Relaxed surfaces of PdTi7Ge16O48 (P2)

Miller indices refer to the conventional cell with roughly a = 10.0 Å, b = 8.9 Å, c = 11.1 Å, beta = 109.9°. A slab's termination, or an adsorbate's site, needn't be the most stable one. Unless it was free, the lattice is the bulk crystal's, which may come from another functional.

A (100) slab (32 Ge, 96 O, 2 Pd and 14 Ti atoms), relaxed in r2SCAN with the first 83 atoms held:
144
Lattice="8.8633 0 0 0 11.1173 0 0 0 33.2168" pbc="T T F"
O 0.693 1.024 11.817
O 8.258 3.847 11.812
O 0.613 6.625 11.802
O 8.188 9.353 11.762
O 4.597 2.139 12.036
O 4.613 7.701 12.05
O 4.342 10.476 12.026
O 2.021 3.293 12.147
O 4.219 4.931 12.056
O 6.818 6.073 12.127
O 2.052 8.885 12.096
O 6.968 0.679 12.269
Ge 5.274 0.675 12.681
Ge 3.671 3.428 12.714
Ge 5.18 6.214 12.719
Ge 3.693 9.021 12.697
Ge 8.056 9.406 13.535
Ge 0.738 1.04 13.594
Ge 8.084 3.828 13.567
Ge 0.741 6.613 13.566
O 6.434 9.525 14.143
O 2.379 1.178 14.168
O 8.683 2.352 14.247
O 6.45 3.964 14.155
O 0.174 5.121 14.226
O 2.373 6.763 14.155
O 8.615 7.897 14.18
O 0.196 10.642 14.215
O 5.036 0.654 14.447
O 3.815 3.424 14.473
O 5.017 6.202 14.475
O 3.808 8.997 14.461
Ti 3.525 1.711 15.478
Ti 5.308 4.473 15.49
Ti 3.52 7.269 15.478
Ti 5.308 10.065 15.465
O 5.036 2.767 16.508
O 3.808 5.542 16.495
O 5.017 8.336 16.48
O 3.815 11.115 16.482
O 8.683 1.069 16.708
O 0.196 3.897 16.74
O 0.174 9.418 16.729
O 2.379 2.244 16.788
O 6.434 5.014 16.812
O 8.615 6.642 16.775
O 2.373 7.776 16.801
O 6.45 10.574 16.801
Ge 0.738 2.382 17.361
Ge 8.056 5.133 17.421
Ge 0.741 7.926 17.389
Ge 8.084 10.71 17.388
Ge 5.18 8.325 18.236
Ge 3.671 11.111 18.241
Ge 5.274 2.746 18.274
Ge 3.693 5.518 18.258
O 6.968 2.742 18.686
O 2.021 0.128 18.809
O 6.818 8.466 18.829
O 4.597 1.282 18.92
O 4.342 4.062 18.93
O 2.052 5.653 18.86
O 4.613 6.837 18.906
O 4.219 9.608 18.9
O 0.693 2.397 19.139
O 8.258 10.692 19.144
O 8.188 5.186 19.194
O 0.613 7.914 19.153
Ti 0.915 0.621 20.156
Pd 8.115 3.421 20.157
Ti 0.915 6.222 20.158
Ti 7.947 8.98 20.157
O 8.188 1.657 21.12
O 0.693 4.445 21.175
O 8.258 7.269 21.17
O 0.613 10.046 21.161
O 4.613 0.006 21.408
O 4.342 2.78 21.384
O 4.597 5.561 21.394
O 4.219 8.353 21.414
O 2.052 1.19 21.454
O 2.021 6.715 21.505
O 6.818 9.494 21.485
O 8.393 2.893 7.215
O 0.482 5.664 7.19
O 8.399 8.459 7.214
O 0.486 0.159 7.252
O 2.267 3.422 7.315
O 6.619 6.228 7.289
O 2.249 9.028 7.293
O 6.625 0.598 7.422
Ge 0.708 4.055 7.843
Ge 8.183 6.833 7.833
Ge 0.691 9.641 7.834
Ge 8.156 1.299 7.885
O 4.787 3.884 8.215
O 4.066 6.663 8.184
O 4.763 9.448 8.247
O 4.136 1.098 8.361
Ge 3.475 2.727 8.411
Ge 5.4 5.53 8.359
Ge 3.45 8.304 8.37
Ge 5.455 11.045 8.559
O 0.399 4.226 9.593
O 8.46 6.988 9.585
O 0.465 9.842 9.605
O 8.28 1.586 9.653
O 6.43 5.236 9.749
O 2.375 7.976 9.718
O 2.375 2.446 9.756
O 6.378 10.466 9.946
Ti 0.945 2.751 10.801
Ti 7.883 5.511 10.772
Ti 0.965 8.279 10.788
Pd 8.04 11.074 10.784
O 6.984 4.12 21.584
Ge 3.681 1.324 22.001
Ge 5.304 4.095 21.963
Ge 3.659 6.847 22.023
Ge 5.193 9.633 22.026
Ge 8.016 1.693 22.932
Ge 0.8 4.443 22.99
Ge 8.048 7.227 22.959
Ge 0.792 10.015 22.961
O 8.659 0.197 23.548
O 0.16 2.947 23.591
O 8.721 5.762 23.615
O 0.144 8.535 23.599
O 3.666 1.334 23.744
O 6.443 1.758 23.674
O 5.187 4.104 23.717
O 2.389 4.524 23.702
O 6.459 7.315 23.675
O 2.37 10.111 23.699
O 3.685 6.855 23.766
O 5.163 9.643 23.767
Ti 4.984 2.029 24.825
Ti 3.886 4.812 24.801
Ti 5.004 7.586 24.84
Ti 3.842 10.358 24.845
O 4.783 0.545 25.811
O 4.07 3.336 25.802
O 4.834 6.103 25.81
O 4.037 8.876 25.821

A (100) slab (32 Ge, 96 O, 2 Pd and 14 Ti atoms), relaxed in r2SCAN with the first 84 atoms held:
144
Lattice="8.8633 0 0 0 11.1173 0 0 0 33.2077" pbc="T T F"
O 2.379 1.178 11.737
O 6.45 3.964 11.725
O 2.373 6.763 11.725
O 6.434 9.525 11.713
O 8.683 2.352 11.817
O 0.174 5.121 11.796
O 8.615 7.897 11.75
O 0.196 10.642 11.785
O 5.036 0.654 12.017
O 3.815 3.424 12.043
O 5.017 6.202 12.045
O 3.808 8.997 12.03
Ti 3.525 1.711 13.047
Ti 3.52 7.269 13.047
Ti 5.308 10.065 13.035
Ti 5.308 4.473 13.06
O 5.017 8.336 14.05
O 5.036 2.767 14.078
O 3.808 5.542 14.065
O 3.815 11.115 14.052
O 8.683 1.069 14.278
O 0.196 3.897 14.31
O 8.615 6.642 14.345
O 0.174 9.418 14.299
O 2.379 2.244 14.357
O 6.434 5.014 14.382
O 2.373 7.776 14.37
O 6.45 10.574 14.37
Ge 0.738 2.382 14.931
Ge 8.056 5.133 14.99
Ge 0.741 7.926 14.959
Ge 8.084 10.71 14.958
Ge 5.274 2.746 15.844
Ge 3.693 5.518 15.828
Ge 5.18 8.325 15.806
Ge 3.671 11.111 15.811
O 6.968 2.742 16.256
O 2.021 0.128 16.378
O 2.052 5.653 16.43
O 6.818 8.466 16.398
O 4.597 1.282 16.489
O 4.342 4.062 16.499
O 4.613 6.837 16.475
O 4.219 9.608 16.47
O 0.693 2.397 16.708
O 0.613 7.914 16.723
O 8.258 10.692 16.713
O 8.188 5.186 16.764
Ti 0.915 0.621 17.725
Pd 8.115 3.421 17.727
Ti 0.915 6.222 17.728
Ti 7.947 8.98 17.727
O 8.188 1.657 18.69
O 0.693 4.445 18.745
O 8.258 7.269 18.74
O 0.613 10.046 18.73
O 4.613 0.006 18.978
O 2.052 1.19 19.024
O 4.342 2.78 18.954
O 4.597 5.561 18.964
O 4.219 8.353 18.984
O 2.021 6.715 19.075
O 6.818 9.494 19.055
O 6.968 4.101 19.198
Ge 3.693 1.325 19.625
Ge 5.274 4.097 19.609
Ge 3.671 6.85 19.642
Ge 5.18 9.635 19.647
Ge 8.056 1.71 20.463
Ge 0.738 4.461 20.522
Ge 8.084 7.25 20.495
Ge 0.741 10.034 20.494
O 8.615 0.201 21.108
O 6.434 1.829 21.071
O 0.196 2.946 21.143
O 2.379 4.599 21.096
O 6.45 7.386 21.083
O 2.373 10.185 21.083
O 8.683 5.774 21.175
O 0.174 8.542 21.154
O 3.808 1.301 21.389
O 5.036 4.075 21.375
O 3.815 6.845 21.401
O 5.017 9.624 21.404
O 0.554 10.098 7.339
O 0.346 4.533 7.363
O 8.564 7.336 7.369
O 8.446 1.749 7.476
Ti 0.664 8.62 8.33
Ti 0.54 3.051 8.367
Ti 8.304 5.849 8.365
Pd 8.268 0.107 8.488
O 0.819 1.053 9.403
O 8.124 3.859 9.45
O 0.76 6.589 9.439
O 8.107 9.364 9.386
O 6.821 6.152 9.491
O 2.091 8.956 9.513
O 4.599 2.143 9.586
O 2.021 3.281 9.556
O 4.247 4.926 9.613
O 4.601 7.698 9.604
O 4.462 10.464 9.572
O 7.043 0.803 9.926
Ge 3.621 3.428 10.245
Ge 5.238 6.214 10.248
Ge 3.686 9.038 10.23
Ge 5.328 0.709 10.254
Ge 0.742 1.046 11.19
Ge 8.073 3.829 11.186
Ge 0.755 6.612 11.183
Ge 8.048 9.404 11.159
Ti 5.411 2.47 22.425
Ti 3.426 5.232 22.429
Ti 5.42 8.015 22.443
Ti 3.415 10.806 22.434
O 1.945 0.003 23.426
O 6.892 2.774 23.41
O 1.965 5.561 23.432
O 6.892 8.338 23.428
O 4.784 1.079 23.663
O 4.057 3.854 23.666
O 4.8 6.638 23.677
O 4.038 9.417 23.67
Ge 7.885 2.53 24.834
Ge 0.956 5.308 24.842
Ge 7.889 8.087 24.849
Ge 0.951 10.87 24.849
O 0.351 1.397 25.02
O 8.486 4.177 25.002
O 0.356 6.954 25.018
O 8.486 9.734 25.022
Ge 5.093 1.259 25.41
Ge 3.745 4.036 25.415
Ge 5.097 6.818 25.425
Ge 3.743 9.598 25.419
O 6.663 1.878 25.919
O 2.171 4.644 25.928
O 6.67 7.431 25.934
O 2.173 10.214 25.932
O 3.948 2.429 26.07
O 4.887 5.21 26.076
O 3.952 7.992 26.078
O 4.891 10.77 26.069

A (110) slab (32 Ge, 96 O, 2 Pd and 14 Ti atoms), relaxed in r2SCAN with the first 48 atoms held:
144
Lattice="11.1173 0 0 3.4214 12.8894 0 0 0 27.201" pbc="T T F"
O 5.121 2.609 11.382
O 10.642 2.615 11.406
O 6.837 9.059 11.388
O 12.399 9.058 11.366
Ge 1.04 2.538 12.227
Ge 6.613 2.519 12.248
Ge 8.325 8.962 12.26
Ge 2.746 9.054 12.302
O 9.353 0.235 12.461
O 3.847 0.319 12.476
O 11.115 6.75 12.474
O 5.542 6.754 12.461
Ti 8.98 12.259 12.948
O 1.178 4.082 13.024
O 6.763 4.069 13.028
Ti 1.711 5.821 12.955
Ti 7.269 5.818 12.951
O 8.466 10.518 13.041
Pd 3.421 12.375 13.07
O 13.86 10.518 13.248
O 2.767 7.609 13.343
O 8.336 7.575 13.349
O 1.024 1.216 13.416
O 6.625 1.15 13.368
O 5.186 11.726 13.785
O 3.424 5.291 13.856
O 8.997 5.277 13.86
O 10.692 11.737 13.87
O 5.014 8.791 14.149
O 3.293 2.368 14.153
O 8.885 2.353 14.211
Ti 4.473 7.057 14.241
O 10.574 8.793 14.169
Ti 2.801 0.63 14.276
Ti 8.317 0.628 14.278
Ti 10.065 7.039 14.258
O 6.202 6.12 14.727
O 7.914 12.582 14.748
O 11.771 6.112 14.761
O 13.515 12.627 14.816
Ge 5.133 10.348 14.908
Ge 3.428 3.915 14.961
Ge 9.021 3.918 14.989
Ge 10.71 10.343 14.951
O 4.931 3.814 15.811
O 6.642 10.263 15.758
O 10.476 3.877 15.922
O 12.186 10.262 15.854
O 5.503 5.784 7.319
O 11.105 5.779 7.302
O 7.214 12.224 7.302
O 12.855 12.197 7.31
O 4.905 2.694 7.535
O 10.516 2.682 7.541
O 6.613 9.139 7.531
O 12.243 9.139 7.591
Ti 4.63 0.877 8.006
Ti 10.264 0.857 8.014
Ti 6.32 7.338 8.032
Ti 11.939 7.322 8.027
Ge 5.284 4.277 8.244
Ge 10.859 4.279 8.233
Ge 6.984 10.725 8.242
Ge 12.595 10.734 8.292
O 0.718 0.186 8.531
O 6.224 0.207 8.473
O 2.41 6.639 8.493
O 7.914 6.668 8.505
O 6.798 4.081 9.125
O 8.507 10.529 9.112
O 1.236 4.089 9.151
O 2.933 10.58 9.272
O 9.582 4.52 9.418
O 11.29 10.974 9.444
O 4.033 4.501 9.459
O 5.738 10.926 9.457
O 3.831 0.802 9.596
O 9.414 0.786 9.578
Ge 2.479 5.241 9.577
Ge 8.026 5.251 9.558
O 11.123 7.235 9.607
O 5.489 7.303 9.609
Ge 9.73 11.697 9.554
Ge 4.21 11.71 9.679
O 7.912 2.355 11.127
O 2.366 2.456 11.133
O 9.627 8.869 11.131
Ge 3.806 1.503 11.178
Ge 9.386 1.453 11.17
O 2.258 5.847 11.218
O 7.807 5.836 11.208
Ge 5.495 7.99 11.202
Ge 11.09 7.953 11.185
O 4.095 9.001 11.221
O 9.504 12.294 11.203
O 4.147 12.527 11.234
O 2.27 0.554 16.009
O 7.761 0.551 16.003
Ge 6.235 4.93 16.019
O 3.966 7.01 15.998
O 9.528 6.969 16.002
Ge 13.521 11.332 16.024
Ge 7.947 11.361 16.014
O 2.134 4.032 16.113
O 7.689 4.003 16.084
Ge 11.798 4.979 16.105
O 9.404 10.446 16.077
O 3.895 10.476 16.101
Ge 7.515 1.145 17.645
O 6.183 5.601 17.62
O 11.856 5.949 17.583
Ge 3.793 7.631 17.635
O 7.899 12.044 17.608
O 13.443 12.047 17.604
Ge 2.001 1.115 17.659
O 11.532 1.792 17.684
Ge 9.424 7.546 17.661
O 2.302 8.493 17.746
O 5.965 1.893 17.76
O 7.836 8.217 17.837
O 8.768 2.295 18.047
O 5.082 8.739 18.041
O 10.609 8.782 17.972
O 3.19 2.311 18.126
O 3.806 6.246 18.742
O 5.514 12.61 18.745
O 11.025 12.646 18.73
O 9.456 6.202 18.848
Ge 10.286 2.053 18.896
Ge 12.098 8.636 18.89
Ge 4.721 2.122 18.984
Ge 6.548 8.523 18.989
Ti 5.386 5.528 19.207
Ti 7.122 11.949 19.203
Ti 12.635 11.981 19.183
Pd 11.157 5.483 19.308
O 10.752 3.585 19.648
O 5.092 3.712 19.677
O 6.906 10.125 19.669
O 12.402 10.193 19.674
O 4.514 0.615 19.913
O 10.063 0.61 19.904
O 6.251 7.042 19.937
O 11.885 7.217 19.929
